Relaxed structures: I4/mcm SrS2(112) on Fd-3m ZnCr2O4(110)

1 cell of SrS2(112) on 1 of ZnCr2O4(110), with [11-1] along [1-10]; the film is strained by +2.4% and −4.5% in the plane and +0.3% along its normal. The learned potential PET-MAD placed the film on the substrate, for up to three pairs of terminations. DFT then relaxed up to 6 Å on each side of the interface, with the rest of the substrate held and the rest of the film rigid, and the same atoms of each slab alone.

The interface (28 Cr, 56 O, 28 S, 14 Sr and 14 Zn atoms), relaxed in r2SCAN+rVV10:
140
Lattice="5.899 0 0 0 8.2434 0 0 0 53.76" pbc="T T F"
O 0.013 5.864 6.657
O 0.001 2.295 7.058
Cr 0.004 4.18 7.091
Zn 0.002 7.149 8.075
O 1.529 0.111 8.39
O 4.374 0.111 8.388
O 1.392 3.936 8.43
O 4.508 3.94 8.425
Cr 1.342 1.935 8.465
Cr 4.558 1.937 8.461
Zn 2.95 4.939 8.68
O 2.952 1.991 9.571
Cr 2.953 8.187 9.655
O 5.898 2.176 9.832
Cr 0 4.127 9.92
O 0 6.064 9.957
O 2.95 6.27 9.975
Zn 2.949 3.043 11.288
O 1.359 4.211 11.329
O 4.539 4.211 11.328
Cr 1.462 6.216 11.312
Cr 4.438 6.215 11.312
O 1.643 8.156 11.296
O 4.256 8.156 11.296
Zn 0 0.934 11.365
O 0 6.109 12.639
O 2.95 6.256 12.639
Cr 2.95 0 12.78
Cr 0 4.122 12.78
O 2.95 1.987 12.92
O 0 2.135 12.92
O 1.615 0.074 14.255
O 4.284 0.074 14.255
Cr 1.475 2.061 14.255
Cr 4.424 2.061 14.255
O 1.334 4.048 14.255
O 4.565 4.048 14.255
Zn 2.95 5.152 14.255
Zn 0 7.213 14.255
O 2.95 1.987 15.589
O 0 2.135 15.589
Cr 2.95 0 15.729
Cr 0 4.122 15.729
O 0 6.109 15.87
O 2.95 6.256 15.87
Zn 0 1.03 17.204
Zn 2.95 3.091 17.204
O 1.334 4.196 17.204
O 4.565 4.196 17.204
Cr 1.475 6.183 17.204
Cr 4.424 6.183 17.204
O 1.615 8.17 17.204
O 4.284 8.17 17.204
O 0 6.109 18.538
O 2.95 6.256 18.538
Cr 2.95 0 18.679
Cr 0 4.122 18.679
O 2.95 1.987 18.82
O 0 2.135 18.82
O 1.615 0.074 20.154
O 4.284 0.074 20.154
Cr 1.475 2.061 20.154
Cr 4.424 2.061 20.154
O 1.334 4.048 20.154
O 4.565 4.048 20.154
Zn 2.95 5.152 20.154
Zn 0 7.213 20.154
O 2.95 1.987 21.488
O 0 2.135 21.488
Cr 2.95 0 21.628
Cr 0 4.122 21.628
O 0 6.109 21.769
O 2.95 6.256 21.769
Zn 0.008 1.044 23.115
Zn 2.946 3.108 23.08
O 1.328 4.195 23.069
O 4.556 4.202 23.103
Cr 1.486 6.184 23.094
Cr 4.426 6.189 23.087
O 1.625 8.169 23.109
O 4.292 8.172 23.1
O 0.009 6.093 24.407
O 2.975 6.276 24.44
Cr 2.966 0.022 24.614
Cr 0.017 4.099 24.561
O 3.003 2.018 24.712
O 0.026 2.135 24.753
O 1.458 4.047 25.818
Zn 0.004 7.42 25.773
O 1.607 0.124 26.016
O 4.299 0.133 26.032
Zn 3.118 5.144 26.012
Cr 1.568 2.088 26.056
Cr 4.412 2.073 26.067
O 4.778 4.128 26.214
O 2.998 2.111 27.324
Cr 0.569 4.737 27.394
O 2.306 5.467 27.761
S 0.12 2.474 28.067
S 5.57 6.963 28.239
Sr 2.733 7.908 28.162
Sr 3.302 3.723 29.103
S 5.738 5.393 29.576
S 1.115 1.714 29.763
S 2.561 5.879 31.258
S 3.305 0.674 31.767
Sr 0.366 7.848 31.866
S 3.574 2.758 31.994
Sr 0.613 3.759 32.041
S 4.154 5.816 32.65
S 5.898 1.722 34.11
Sr 3.744 3.778 34.797
S 0.791 4.789 34.793
S 0.801 6.894 34.797
Sr 3.748 7.904 34.794
S 1.593 1.716 35.48
S 3.308 5.844 36.978
S 4.101 0.667 37.661
S 4.11 2.773 37.665
Sr 1.158 3.782 37.662
Sr 1.154 7.9 37.665
S 4.902 5.838 38.348
S 0.718 1.722 39.846
Sr 4.463 3.778 40.533
S 1.511 4.789 40.529
S 1.521 6.894 40.533
Sr 4.467 7.904 40.529
S 2.312 1.716 41.216
S 3.974 5.844 42.688
S 4.807 0.674 43.389
S 4.816 2.769 43.392
Sr 1.85 3.783 43.408
Sr 1.845 7.903 43.412
S 5.56 5.838 44.081
S 1.464 1.725 45.656
Sr 5.06 3.755 46.173
Sr 5.064 7.931 46.172
S 2.144 4.792 46.259
S 2.155 6.897 46.263
S 3.082 1.718 47.007

The strained slab of I4/mcm SrS2(112) alone (28 S and 14 Sr atoms), relaxed in r2SCAN+rVV10:
42
Lattice="5.899 0 0 0 8.2434 0 0 0 32" pbc="T T F"
S 5.402 1.576 6.688
S 0.459 4.64 7.415
S 0.458 6.756 7.413
Sr 3.452 3.62 7.492
Sr 3.451 7.775 7.49
S 1.164 1.576 8.005
S 2.946 5.697 9.577
Sr 0.757 3.634 10.235
Sr 0.756 7.76 10.235
S 3.69 0.523 10.273
S 3.692 2.626 10.274
S 4.532 5.694 10.967
S 0.29 1.576 12.441
Sr 4.036 3.632 13.128
S 1.083 4.643 13.124
S 1.093 6.748 13.128
Sr 4.04 7.758 13.125
S 1.885 1.57 13.811
S 3.6 5.698 15.309
S 4.392 0.521 15.992
S 4.402 2.627 15.996
Sr 1.45 3.636 15.992
Sr 1.446 7.754 15.996
S 5.194 5.692 16.679
S 1.01 1.576 18.177
Sr 4.755 3.632 18.864
S 1.802 4.643 18.86
S 1.812 6.748 18.864
Sr 4.759 7.758 18.86
S 2.604 1.57 19.547
S 4.265 5.698 21.019
S 5.099 0.528 21.72
S 5.108 2.623 21.723
Sr 2.142 3.637 21.738
Sr 2.137 7.757 21.743
S 5.852 5.692 22.412
S 1.756 1.579 23.987
Sr 5.352 3.609 24.504
Sr 5.356 7.785 24.503
S 2.436 4.646 24.59
S 2.447 6.751 24.594
S 3.374 1.572 25.337
